Relaxed surfaces of Sc4Si2Ga2YS2Sr (Pmmn)

Miller indices refer to the conventional cell with roughly a = 4.1 Å, b = 3.9 Å, c = 31.7 Å. A slab's termination, or an adsorbate's site, needn't be the most stable one. Unless it was free, the lattice is the bulk crystal's, which may come from another functional.

A (001) slab (4 Ga, 4 S, 8 Sc, 4 Si, 2 Sr and 2 Y atoms), relaxed in r2SCAN:
24
Lattice="3.8457 0 0 0 4.0762 0 0 0 44.01" pbc="T T F"
Sr 2.884 3.057 7.739
S 0.961 1.019 7.796
S 2.884 3.057 10.608
Y 0.961 1.019 10.725
Sc 2.884 3.057 13.223
Ga 0.961 1.019 13.695
Ga 2.884 1.019 15.378
Sc 0.961 3.057 15.97
Sc 2.884 1.019 18.206
Si 0.961 3.057 18.767
Si 2.884 3.057 20.346
Sc 0.961 1.019 20.898
Sc 2.884 3.057 23.112
Si 0.961 1.019 23.664
Si 2.884 1.019 25.243
Sc 0.961 3.057 25.804
Sc 2.884 1.019 28.04
Ga 0.961 3.057 28.632
Ga 2.884 3.057 30.315
Sc 0.961 1.019 30.787
Y 2.884 3.057 33.285
S 0.961 1.019 33.402
S 2.884 3.057 36.214
Sr 0.961 1.019 36.271

A (001) slab with S2Sr2 beyond the crystal's formula (4 Ga, 6 S, 8 Sc, 4 Si, 4 Sr and 2 Y atoms), relaxed in r2SCAN:
28
Lattice="3.8457 0 0 0 4.0762 0 0 0 50.2196" pbc="T T F"
S 2.884 3.057 7.735
Sr 0.961 1.019 7.837
Sr 2.884 3.057 10.803
S 0.961 1.019 10.922
S 2.884 3.057 13.723
Y 0.961 1.019 13.831
Sc 2.884 3.057 16.331
Ga 0.961 1.019 16.804
Ga 2.884 1.019 18.484
Sc 0.961 3.057 19.077
Sc 2.884 1.019 21.312
Si 0.961 3.057 21.872
Si 2.884 3.057 23.451
Sc 0.961 1.019 24.004
Sc 2.884 3.057 26.216
Si 0.961 1.019 26.769
Si 2.884 1.019 28.347
Sc 0.961 3.057 28.907
Sc 2.884 1.019 31.143
Ga 0.961 3.057 31.735
Ga 2.884 3.057 33.416
Sc 0.961 1.019 33.889
Y 2.884 3.057 36.389
S 0.961 1.019 36.497
S 2.884 3.057 39.298
Sr 0.961 1.019 39.417
Sr 2.884 3.057 42.382
S 0.961 1.019 42.484

A (001) slab with S4Sr2Y2 beyond the crystal's formula (4 Ga, 8 S, 8 Sc, 4 Si, 4 Sr and 4 Y atoms), relaxed in r2SCAN:
32
Lattice="3.8457 0 0 0 4.0762 0 0 0 56.0314" pbc="T T F"
S 0.961 1.019 7.687
Y 2.884 3.057 7.97
Sr 0.961 1.019 10.723
S 2.884 3.057 10.66
Sr 2.884 3.057 13.712
S 0.961 1.019 13.837
S 2.884 3.057 16.629
Y 0.961 1.019 16.735
Sc 2.884 3.057 19.239
Ga 0.961 1.019 19.708
Ga 2.884 1.019 21.391
Sc 0.961 3.057 21.982
Sc 2.884 1.019 24.217
Si 0.961 3.057 24.778
Si 2.884 3.057 26.357
Sc 0.961 1.019 26.909
Sc 2.884 3.057 29.122
Si 0.961 1.019 29.675
Si 2.884 1.019 31.253
Sc 0.961 3.057 31.814
Sc 2.884 1.019 34.049
Ga 0.961 3.057 34.641
Ga 2.884 3.057 36.323
Sc 0.961 1.019 36.793
Y 2.884 3.057 39.296
S 0.961 1.019 39.403
S 2.884 3.057 42.194
Sr 0.961 1.019 42.32
Sr 2.884 3.057 45.309
S 0.961 1.019 45.372
Y 0.961 1.019 48.061
S 2.884 3.057 48.344
